Relaxed surfaces of NbTe4 (P4/mcc)

Miller indices refer to the conventional cell with roughly a = 6.6 Å, c = 6.9 Å. A slab's termination, or an adsorbate's site, needn't be the most stable one. Unless it was free, the lattice is the bulk crystal's, which may come from another functional.

A (100) slab (4 Nb and 16 Te atoms), relaxed in RPBE:
20
Lattice="6.7034 0 0 0 7.0352 0 0 0 25.7761" pbc="T T F"
Te 0.624 0 7.45
Te 6.08 3.518 7.45
Te 4.607 0 8.567
Te 2.096 3.518 8.567
Nb 0 1.759 9.654
Nb 0 5.276 9.654
Te 2.17 0 10.537
Te 4.533 3.518 10.537
Te 5.716 0 11.791
Te 0.987 3.518 11.791
Te 0.987 0 13.985
Te 5.716 3.518 13.985
Te 4.533 0 15.239
Te 2.17 3.518 15.239
Nb 0 1.759 16.122
Nb 0 5.276 16.122
Te 2.096 0 17.21
Te 4.607 3.518 17.21
Te 6.08 0 18.326
Te 0.624 3.518 18.326

A (100) slab with C added as an adsorbate (1 C, 4 Nb and 16 Te atoms), relaxed in RPBE with the first 12 atoms held:
21
Lattice="6.7034 0 0 0 7.0352 0 0 0 25.7761" pbc="T T F"
Te 0.624 0 6.2
Te 6.08 3.518 6.2
Te 4.607 0 7.317
Te 2.096 3.518 7.317
Nb 0 1.759 8.404
Nb 0 5.276 8.404
Te 2.17 0 9.287
Te 4.533 3.518 9.287
Te 5.716 0 10.541
Te 0.987 3.518 10.541
Te 0.987 0 12.735
Te 5.716 3.518 12.735
Te 4.466 0 14.145
Te 2.192 3.518 14.105
Nb 6.674 1.682 14.888
Nb 6.674 5.353 14.888
C 1.123 0 15.634
Te 4.681 3.518 16.024
Te 3.054 0 16.577
Te 0.875 3.518 16.904
Te 6.377 0 17.281

A (100) slab with H added as an adsorbate (1 H, 4 Nb and 16 Te atoms), relaxed in RPBE with the first 12 atoms held:
21
Lattice="6.7034 0 0 0 7.0352 0 0 0 25.7761" pbc="T T F"
Te 0.624 0 6.2
Te 6.08 3.518 6.2
Te 4.607 0 7.317
Te 2.096 3.518 7.317
Nb 0 1.759 8.404
Nb 0 5.276 8.404
Te 2.17 0 9.287
Te 4.533 3.518 9.287
Te 5.716 0 10.541
Te 0.987 3.518 10.541
Te 0.987 0 12.735
Te 5.716 3.518 12.735
Te 4.577 0 13.962
Te 2.185 3.518 13.996
Nb 0.03 1.768 14.903
Nb 0.03 5.267 14.903
Te 2.208 0 15.811
Te 4.628 3.518 15.957
Te 5.868 0 17.088
Te 0.664 3.518 17.118
H 0.463 0 18.194

A (100) slab with H added as an adsorbate (1 H, 4 Nb and 16 Te atoms), relaxed in RPBE with the first 12 atoms held:
21
Lattice="6.7034 0 0 0 7.0352 0 0 0 25.7761" pbc="T T F"
Te 0.624 0 6.2
Te 6.08 3.518 6.2
Te 4.607 0 7.317
Te 2.096 3.518 7.317
Nb 0 1.759 8.404
Nb 0 5.276 8.404
Te 2.17 0 9.287
Te 4.533 3.518 9.287
Te 5.716 0 10.541
Te 0.987 3.518 10.541
Te 0.987 0 12.735
Te 5.716 3.518 12.735
Te 2.154 3.509 13.973
Te 4.546 7.034 13.968
Nb 0.013 1.735 14.905
Nb 6.695 5.269 14.886
Te 4.528 3.488 15.875
Te 2.138 6.983 15.918
H 1.192 2.232 16.498
Te 6.02 7.024 17.106
Te 0.586 3.751 17.257

A (001) slab (4 Nb and 16 Te atoms), relaxed in r2SCAN+rVV10:
20
Lattice="6.5399 0 0 0 6.5399 0 0 0 28.5484" pbc="T T F"
Te 1.276 0.491 7.177
Te 5.264 6.049 7.177
Nb 0 0 9.52
Te 2.191 0.972 10.927
Te 5.568 2.159 10.887
Te 0.972 4.381 10.887
Te 4.349 5.568 10.927
Nb 0 0 12.677
Te 4.373 0.951 14.274
Te 0.951 2.167 14.274
Te 5.589 4.373 14.274
Te 2.167 5.589 14.274
Nb 0 0 15.871
Te 5.568 2.191 17.622
Te 0.972 4.349 17.622
Te 2.159 0.972 17.662
Te 4.381 5.568 17.662
Nb 0 0 19.028
Te 6.049 1.276 21.371
Te 0.491 5.264 21.371

A (311) slab (12 Nb and 48 Te atoms), relaxed in r2SCAN+rVV10:
60
Lattice="9.4954 0 0 4.0177 15.6558 0 0 0 27.9913" pbc="T T F"
Te 9.094 1.589 7.197
Te 1.221 3.7 7.694
Te 2.974 0.118 7.874
Te 5.711 2.773 8.01
Te 8.591 12.781 9.141
Nb 8.234 3.36 9.168
Te 10.436 14.912 9.436
Nb 1.4 1.583 9.661
Te 5.087 14.386 9.726
Te 11.847 11.408 9.779
Te 6.556 5.361 9.969
Te 4.091 2.401 10.297
Nb 7.786 15.148 10.559
Te 10.254 4.291 10.849
Te 8.194 1.39 10.909
Te 3.974 8.421 11.147
Te 5.816 10.72 11.323
Nb 10.164 12.993 11.522
Te 9.936 10.085 11.674
Te 7.663 7.308 11.817
Te 12.943 13.708 12.192
Te 1.957 0.875 12.372
Nb 3.087 10.883 12.44
Te 7.444 13.039 12.503
Te 9.681 15.589 12.714
Te 8.968 3.941 13.41
Nb 5.568 8.782 13.415
Te 11.079 6.493 13.466
Te 3.292 3.108 13.765
Te 5.629 5.88 13.824
Te 8.371 9.356 14.167
Te 10.708 12.128 14.226
Te 2.921 8.743 14.525
Nb 8.431 6.453 14.577
Te 5.032 11.295 14.581
Te 8.336 15.303 15.277
Te 6.556 2.197 15.488
Nb 1.417 4.352 15.551
Te 12.043 14.36 15.619
Te 1.056 1.528 15.799
Te 6.337 7.928 16.174
Te 4.064 5.15 16.318
Nb 3.835 2.243 16.47
Te 8.184 4.516 16.668
Te 10.026 6.815 16.844
Te 3.745 10.944 17.142
Te 5.806 13.845 17.083
Nb 6.214 0.088 17.432
Te 9.908 12.835 17.695
Te 7.444 9.875 18.022
Te 2.153 3.827 18.212
Te 8.913 0.849 18.266
Nb 12.599 13.653 18.331
Te 3.564 0.323 18.555
Nb 5.766 11.876 18.823
Te 5.409 2.455 18.85
Te 8.289 12.463 19.981
Te 11.025 15.118 20.118
Te 3.283 11.536 20.297
Te 4.906 13.647 20.794

A (210) slab (8 Nb and 32 Te atoms), relaxed in r2SCAN+rVV10:
40
Lattice="6.8842 0 0 0 14.6237 0 0 0 28.1988" pbc="T T F"
Te 3.442 11.781 7.664
Te 0 12.789 7.97
Te 0 10.085 8.132
Te 3.442 13.869 9.394
Te 3.442 9.233 9.893
Nb 1.705 11.586 9.931
Nb 5.179 11.586 9.931
Te 3.442 5.455 10.447
Te 0 7.181 10.823
Te 0 4.263 11.002
Te 0 13.542 11.216
Te 0 10.094 11.702
Te 3.442 11.732 12.247
Te 3.442 8.147 12.548
Te 3.442 3.506 12.675
Nb 1.715 5.808 12.705
Nb 5.169 5.808 12.705
Te 3.442 14.495 13.137
Te 0 1.564 13.679
Te 0 12.855 14.013
Te 0 7.619 14.185
Te 0 4.286 14.52
Te 3.442 5.978 15.062
Nb 1.715 0.042 15.494
Nb 5.169 0.042 15.494
Te 3.442 2.344 15.524
Te 3.442 12.327 15.651
Te 3.442 8.741 15.951
Te 0 10.379 16.497
Te 0 6.931 16.983
Te 0 1.586 17.197
Te 0 13.292 17.376
Te 3.442 0.394 17.751
Nb 1.705 8.887 18.268
Nb 5.179 8.887 18.268
Te 3.442 11.24 18.306
Te 3.442 6.605 18.805
Te 0 10.388 20.067
Te 0 7.684 20.229
Te 3.442 8.692 20.534

A (312) slab (12 Nb and 48 Te atoms), relaxed in r2SCAN+rVV10:
60
Lattice="11.5297 0 0 -3.3088 14.4058 0 0 0 25.8412" pbc="T T F"
Te 8.558 2.916 7.408
Te -0.525 6.849 7.629
Te 6.439 11.059 7.633
Te 11.169 0.07 7.702
Te 1.31 4.855 7.943
Te 8.528 9.384 8.154
Nb 10.296 4.452 8.739
Nb 8.52 12.113 9.139
Te 7.597 5.289 9.169
Te 4.855 8.067 9.183
Te -0.865 13.797 9.263
Te 5.667 1.736 9.442
Te 4.488 14.301 9.681
Te -0.418 1.975 9.764
Nb 8.212 2.635 10.324
Nb 6.728 9.777 10.382
Te 3.955 10.321 10.845
Te 1.315 12.847 10.936
Te -1.852 10.435 11.02
Te 6.855 12.671 11.089
Te 2.046 7.075 11.32
Te 10.063 4.765 11.447
Te 4.178 5.03 11.404
Te 7.487 7.208 11.405
Nb 6.282 0.596 12.014
Nb 4.712 7.786 12.057
Te 6.536 3.495 12.436
Te 0.976 3.698 12.648
Te 3.587 1.13 12.748
Te 9.042 1.253 12.655
Te 3.833 12.45 13.093
Te 6.443 9.882 13.194
Te -1.623 12.327 13.186
Te 0.883 10.085 13.406
Nb 2.707 5.794 13.785
Nb 1.137 12.984 13.827
Te -0.068 6.372 14.436
Te 3.242 8.55 14.437
Te 8.886 8.815 14.394
Te 5.374 6.505 14.522
Te 0.565 0.909 14.753
Te 9.271 3.146 14.821
Te 6.105 0.733 14.905
Te 3.464 3.259 14.996
Nb 0.691 3.803 15.459
Nb -0.793 10.945 15.518
Te 7.837 11.605 16.077
Te -0.378 13.685 16.161
Te 1.752 11.844 16.399
Te 4.975 14.189 16.578
Nb 10.429 1.467 16.703
Te 2.564 5.513 16.658
Te -0.178 8.291 16.672
Nb 8.653 9.129 17.102
Te 10.421 4.196 17.687
Te 6.109 8.725 17.898
Te 7.78 13.51 18.139
Te 0.98 2.521 18.208
Te 7.945 6.731 18.212
Te -1.139 10.664 18.433

A (212) slab (10 Nb and 40 Te atoms), relaxed in r2SCAN+rVV10:
50
Lattice="9.4954 0 0 -4.5044 13.9127 0 0 0 25.741" pbc="T T F"
Te 0.434 8.293 7.42
Te -0.108 10.965 7.405
Te 8.24 0.207 7.603
Te 4.594 10.361 7.835
Te 2.061 2.207 8.112
Te 1.039 4.75 8.087
Te 6.24 2.269 8.572
Nb 2.065 10.051 8.732
Nb -0.573 2.569 9.007
Te 3.798 7.975 9.551
Te 2.514 12.606 9.701
Te 4.555 4.391 9.92
Te -3.12 12.563 10.367
Te -2.365 9.814 10.518
Te -0.965 4.771 10.638
Nb 1.895 3.722 10.67
Nb 4.413 10.572 10.795
Te 0.087 1.371 11.238
Te 1.579 9.842 11.411
Te 2.368 6.387 11.598
Te 3.687 1.84 11.798
Te -0.048 12.144 12.267
Te 6.119 6.714 12.522
Te 6.911 3.521 12.733
Nb 4.209 4.524 12.793
Nb -2.749 11.32 12.948
Te 4.044 12.323 13.008
Te 4.837 9.129 13.219
Te 1.508 3.7 13.474
Te 2.277 0.091 13.943
Te -0.908 9.457 14.143
Te -0.119 6.002 14.33
Te 5.877 0.56 14.503
Nb 6.543 5.271 14.946
Te 2.425 11.073 15.103
Nb -0.435 12.122 15.071
Te 3.825 6.03 15.223
Te 4.58 3.281 15.374
Te -3.095 11.453 15.821
Te 8.442 3.238 16.04
Te -2.338 7.868 16.19
Nb 2.033 13.275 16.734
Nb -0.605 5.793 17.009
Te 4.716 13.575 17.169
Te -0.601 13.637 17.629
Te 0.421 11.094 17.654
Te 6.361 5.483 17.906
Te 7.219 1.724 18.138
Te 1.568 4.878 18.336
Te 1.026 7.551 18.321

A (112) slab (8 Nb and 32 Te atoms), relaxed in r2SCAN+rVV10:
40
Lattice="9.2489 0 0 0 11.5297 0 0 0 24.8117" pbc="T T F"
Te 8.641 1.127 7.307
Te 2.101 1.585 7.334
Te 5.232 6.892 7.307
Te 2.523 7.35 7.334
Te 5.459 0.014 8.326
Te 8.415 5.778 8.326
Nb 0.33 3.282 8.708
Nb 4.294 9.047 8.708
Te 2.397 4.97 9.296
Te 2.227 10.735 9.296
Te 7.072 3.695 9.894
Te 6.802 9.459 9.894
Nb 0.043 5.245 11.087
Nb 4.581 11.01 11.087
Te 3.751 2.195 11.168
Te 0.852 2.348 11.185
Te 0.874 7.96 11.168
Te 3.772 8.113 11.185
Te 6.74 1.239 11.742
Te 7.133 7.004 11.742
Te 2.116 5.327 13.07
Te 2.509 11.092 13.07
Te 5.476 4.218 13.626
Te 8.375 4.372 13.644
Te 8.397 9.983 13.626
Te 5.498 10.137 13.644
Nb 4.668 1.321 13.725
Nb 9.206 7.086 13.725
Te 2.447 2.872 14.918
Te 2.177 8.637 14.918
Te 7.021 1.596 15.516
Te 6.852 7.361 15.516
Nb 4.955 3.284 16.103
Nb 8.919 9.049 16.103
Te 3.79 0.788 16.486
Te 0.834 6.553 16.486
Te 6.726 4.982 17.478
Te 4.017 5.44 17.504
Te 7.147 10.747 17.478
Te 0.608 11.205 17.504

A (311) slab (12 Nb and 48 Te atoms), relaxed in r2SCAN+rVV10 with the first 30 atoms held:
60
Lattice="9.4954 0 0 4.0177 15.6558 0 0 0 29.1193" pbc="T T F"
Te 8.467 9.41 11.789
Te 10.863 12.203 11.826
Nb 8.248 6.541 12.084
Te 3.037 8.757 12.09
Te 5.146 11.275 12.252
Te 8.367 15.308 12.906
Te 6.459 2.171 13.068
Nb 1.248 4.387 13.074
Te 12.146 14.381 13.332
Te 1.028 1.517 13.369
Te 3.963 5.102 13.77
Te 6.359 7.895 13.807
Nb 3.743 2.233 14.064
Te 8.028 4.449 14.07
Te 10.137 6.967 14.233
Te 3.863 11 14.886
Te 5.972 13.518 15.049
Nb 6.239 0.079 15.055
Te 7.641 10.073 15.313
Te 10.037 12.865 15.349
Te 8.954 0.795 15.751
Te 1.854 3.587 15.787
Nb 12.752 13.581 16.045
Te 3.523 0.141 16.051
Te 5.632 2.659 16.214
Te 8.854 6.692 16.867
Te 10.963 9.21 17.03
Nb 5.752 11.427 17.035
Te 3.137 5.765 17.293
Te 5.532 8.557 17.33
Te 12.427 12.139 7.494
Te 4.122 8.556 8.639
Te 7.843 13.439 8.858
Te 5.972 10.548 8.955
Te 10.044 10.091 9.333
Nb 10.477 12.854 9.308
Te 7.415 7.074 9.416
Te 3.683 13.735 9.573
Te 9.511 15.405 9.779
Nb 3.329 10.852 10.109
Te 9.068 4.112 10.779
Te 10.936 6.418 10.999
Nb 5.699 8.681 11.074
Te 5.533 5.776 11.282
Te 2.929 2.789 11.378
Te 11.07 15.179 17.741
Te 8.466 12.192 17.837
Nb 8.301 9.287 18.045
Te 3.064 11.55 18.12
Te 4.932 13.856 18.34
Nb 10.671 7.116 19.01
Te 4.489 2.563 19.341
Te 10.317 4.233 19.546
Te 6.584 10.894 19.703
Nb 3.523 5.114 19.812
Te 3.956 7.876 19.786
Te 8.028 7.42 20.164
Te 6.157 4.528 20.261
Te 9.877 9.412 20.48
Te 1.573 5.828 21.626

A (302) slab (12 Nb and 48 Te atoms), relaxed in r2SCAN+rVV10:
60
Lattice="6.5399 0 0 0 24.4461 0 0 0 25.7471" pbc="T T F"
Te 1.159 5.676 7.258
Te 5.381 17.899 7.258
Te 5.881 9.955 7.362
Te 0.659 22.178 7.362
Te 5.089 5.356 8.022
Te 1.451 17.58 8.022
Te 2.127 9.394 8.448
Te 4.413 21.617 8.448
Nb 6.416 7.643 8.628
Nb 0.124 19.866 8.628
Te 5.995 0.702 9.129
Te 0.545 12.925 9.129
Te 2.155 0.118 10.144
Te 4.385 12.341 10.144
Te 4.28 8.428 10.211
Nb 6.528 10.407 10.218
Te 2.26 20.651 10.211
Nb 0.012 22.63 10.218
Te 0.586 3.562 11.014
Te 5.954 15.785 11.014
Te 0.959 7.676 11.15
Te 5.581 19.899 11.15
Te 4.552 2.949 11.813
Te 1.988 15.172 11.813
Te 2.153 11.278 11.885
Te 4.387 23.501 11.885
Nb 0.039 0.925 11.956
Nb 6.501 13.148 11.956
Te 5.551 6.35 12.885
Te 5.551 10.506 12.862
Te 0.989 18.573 12.885
Te 0.989 22.729 12.862
Nb 6.501 3.708 13.791
Nb 0.039 15.931 13.791
Te 1.988 1.685 13.934
Te 2.153 5.579 13.862
Te 4.552 13.908 13.934
Te 4.387 17.802 13.862
Te 0.959 9.181 14.597
Te 5.581 21.404 14.597
Te 5.954 1.071 14.733
Te 0.586 13.294 14.733
Nb 6.528 6.449 15.529
Te 4.28 8.429 15.536
Nb 0.012 18.672 15.529
Te 2.26 20.652 15.536
Te 4.385 4.516 15.603
Te 2.155 16.739 15.603
Te 0.545 3.931 16.618
Te 5.995 16.154 16.618
Nb 6.416 9.214 17.119
Nb 0.124 21.437 17.119
Te 2.127 7.463 17.299
Te 4.413 19.686 17.299
Te 5.089 11.5 17.725
Te 1.451 23.723 17.725
Te 5.881 6.902 18.385
Te 0.659 19.125 18.385
Te 1.159 11.181 18.489
Te 5.381 23.404 18.489

A (302) slab (18 Nb and 72 Te atoms), relaxed in r2SCAN+rVV10:
90
Lattice="6.5399 0 0 0 24.4461 0 0 0 31.2721" pbc="T T F"
Te 1.271 5.567 7.397
Te 5.902 9.847 7.392
Te 5.269 17.791 7.397
Te 0.637 22.07 7.392
Te 5.257 5.158 8.262
Te 1.283 17.381 8.262
Te 2.154 9.315 8.449
Te 4.386 21.538 8.449
Nb 6.48 7.559 8.689
Nb 0.06 19.782 8.689
Te 5.955 0.646 9.146
Te 0.585 12.869 9.146
Te 2.106 0.044 10.1
Te 4.434 12.267 10.1
Te 4.312 8.349 10.232
Nb 0.005 10.326 10.227
Te 2.227 20.572 10.232
Nb 6.535 22.549 10.227
Te 0.677 3.474 11.016
Te 5.863 15.697 11.016
Te 0.994 7.671 11.211
Te 5.546 19.894 11.211
Nb 0.009 0.841 11.942
Te 4.427 2.833 11.937
Te 2.173 11.19 11.853
Nb 6.531 13.065 11.942
Te 2.113 15.056 11.937
Te 4.367 23.413 11.853
Te 5.609 6.337 12.946
Te 5.547 10.521 12.896
Te 0.931 18.56 12.946
Te 0.993 22.744 12.896
Te 2.18 1.773 13.627
Te 4.36 13.996 13.627
Nb 6.53 3.596 13.722
Nb 0.01 15.819 13.722
Te 2.089 5.642 13.94
Te 4.451 17.865 13.94
Te 5.568 1.108 14.691
Te 0.972 13.331 14.691
Te 0.909 9.309 14.772
Te 5.631 21.532 14.772
Te 4.427 4.691 15.466
Te 2.113 16.914 15.466
Nb 6.527 6.679 15.636
Nb 0.013 18.902 15.636
Te 4.427 8.666 15.806
Te 2.113 20.889 15.806
Te 0.909 4.048 16.5
Te 5.631 16.271 16.5
Te 0.972 0.026 16.581
Te 5.568 12.25 16.581
Te 2.089 7.715 17.332
Te 4.451 19.938 17.332
Nb 6.53 9.762 17.551
Te 2.18 11.584 17.645
Nb 0.01 21.985 17.551
Te 4.36 23.807 17.645
Te 5.609 7.021 18.326
Te 0.931 19.244 18.326
Te 5.547 2.836 18.376
Te 0.993 15.059 18.376
Nb 6.531 0.293 19.33
Te 4.427 10.524 19.335
Nb 0.009 12.516 19.33
Te 2.113 22.747 19.335
Te 2.173 2.167 19.419
Te 4.367 14.391 19.419
Te 0.994 5.686 20.062
Te 5.546 17.909 20.062
Te 0.677 9.883 20.256
Te 5.863 22.106 20.256
Nb 0.005 3.032 21.045
Te 4.312 5.008 21.04
Nb 6.535 15.255 21.045
Te 2.227 17.231 21.04
Te 4.434 1.09 21.172
Te 2.106 13.313 21.172
Te 0.585 0.488 22.127
Te 5.955 12.711 22.127
Nb 6.48 5.799 22.583
Nb 0.06 18.022 22.583
Te 2.154 4.042 22.823
Te 4.386 16.265 22.823
Te 5.257 8.199 23.01
Te 1.283 20.422 23.01
Te 5.902 3.51 23.88
Te 1.271 7.79 23.875
Te 0.637 15.733 23.88
Te 5.269 20.013 23.875

A (100) slab with N added as an adsorbate (1 N, 4 Nb and 16 Te atoms), relaxed in RPBE with the first 12 atoms held:
21
Lattice="6.7034 0 0 0 7.0352 0 0 0 25.7761" pbc="T T F"
Te 0.624 0 6.2
Te 6.08 3.518 6.2
Te 4.607 0 7.317
Te 2.096 3.518 7.317
Nb 0 1.759 8.404
Nb 0 5.276 8.404
Te 2.17 0 9.287
Te 4.533 3.518 9.287
Te 5.716 0 10.541
Te 0.987 3.518 10.541
Te 0.987 0 12.735
Te 5.716 3.518 12.735
Te 4.576 0.055 13.877
Te 2.045 3.499 14.111
Nb 6.676 5.315 14.904
Nb 6.697 1.689 14.979
Te 2.284 0.042 15.725
Te 4.523 3.367 15.952
N 0.631 5.135 16.896
Te 5.954 6.766 17.276
Te 0.363 3.137 17.561

A (100) slab with N added as an adsorbate (1 N, 4 Nb and 16 Te atoms), relaxed in RPBE with the first 12 atoms held:
21
Lattice="6.7034 0 0 0 7.0352 0 0 0 25.7761" pbc="T T F"
Te 0.624 0 6.2
Te 6.08 3.518 6.2
Te 4.607 0 7.317
Te 2.096 3.518 7.317
Nb 0 1.759 8.404
Nb 0 5.276 8.404
Te 2.17 0 9.287
Te 4.533 3.518 9.287
Te 5.716 0 10.541
Te 0.987 3.518 10.541
Te 0.987 0 12.735
Te 5.716 3.518 12.735
Te 4.571 0.036 13.856
Te 2.121 3.52 14.021
Nb 6.651 1.786 14.915
Nb 6.617 5.281 14.895
N 3.668 0.465 15.735
Te 4.513 3.528 15.936
Te 1.725 7.002 16.338
Te 5.363 0.003 16.928
Te 0.455 3.539 17.165

A (100) slab (4 Nb and 16 Te atoms), relaxed in RPBE with the first 12 atoms held:
20
Lattice="6.7034 0 0 0 7.0352 0 0 0 25.7761" pbc="T T F"
Te 0.624 0 6.2
Te 6.08 3.518 6.2
Te 4.607 0 7.317
Te 2.096 3.518 7.317
Nb 0 1.759 8.404
Nb 0 5.276 8.404
Te 2.17 0 9.287
Te 4.533 3.518 9.287
Te 5.716 0 10.541
Te 0.987 3.518 10.541
Te 0.987 0 12.735
Te 5.716 3.518 12.735
Te 2.174 3.519 13.988
Te 4.536 7.034 13.983
Nb 0.005 1.76 14.869
Nb 0.004 5.274 14.871
Te 2.101 0 15.953
Te 4.616 3.516 15.965
Te 6.082 0.001 17.069
Te 0.625 3.516 17.079

A (221) slab (10 Nb and 40 Te atoms), relaxed in r2SCAN+rVV10 with the first 22 atoms held:
50
Lattice="9.2489 0 0 4.6244 14.5242 0 0 0 27.6524" pbc="T T F"
Te 13.025 14.153 11.495
Te 10.097 14.059 11.774
Te 11.414 10.377 11.926
Nb 9.249 8.476 12.182
Te 2.165 6.574 12.438
Te 10.097 2.892 12.591
Te 3.776 2.798 12.87
Te 7.084 13.64 13.022
Nb 9.249 11.739 13.278
Te 7.084 9.837 13.534
Te 8.401 6.155 13.687
Te 5.473 6.061 13.966
Te 6.79 2.379 14.118
Nb 4.624 0.477 14.374
Te 11.414 13.1 14.63
Te 10.097 9.418 14.783
Te 3.776 9.324 15.062
Te 2.459 5.642 15.214
Nb 4.624 3.74 15.47
Te 2.459 1.839 15.726
Te 8.401 12.681 15.879
Te 5.473 12.587 16.158
Te 0.532 0.747 7.272
Te 7.233 0.74 8.212
Te 8.97 4.233 8.308
Te 11.809 11.264 9.029
Nb 4.501 13.317 9.151
Te 2.166 3.833 9.385
Te 9.958 7.557 9.582
Te 5.325 10.754 9.576
Nb 9.32 1.923 9.94
Te 6.847 14.462 10.179
Te 7.406 7.095 10.354
Te 8.211 10.746 10.798
Nb 9.342 5.036 11.004
Te 7.103 3.272 11.228
Te 6.77 8.943 16.424
Nb 4.531 7.18 16.649
Te 5.662 1.47 16.854
Te 6.467 5.121 17.298
Te 11.651 12.278 17.474
Nb 4.554 10.293 17.712
Te 8.548 1.462 18.077
Te 3.915 4.659 18.071
Te 11.707 8.383 18.267
Nb 4.747 13.423 18.501
Te 2.064 0.952 18.624
Te 4.903 7.982 19.344
Te 6.64 11.476 19.441
Te 4.093 11.469 20.38
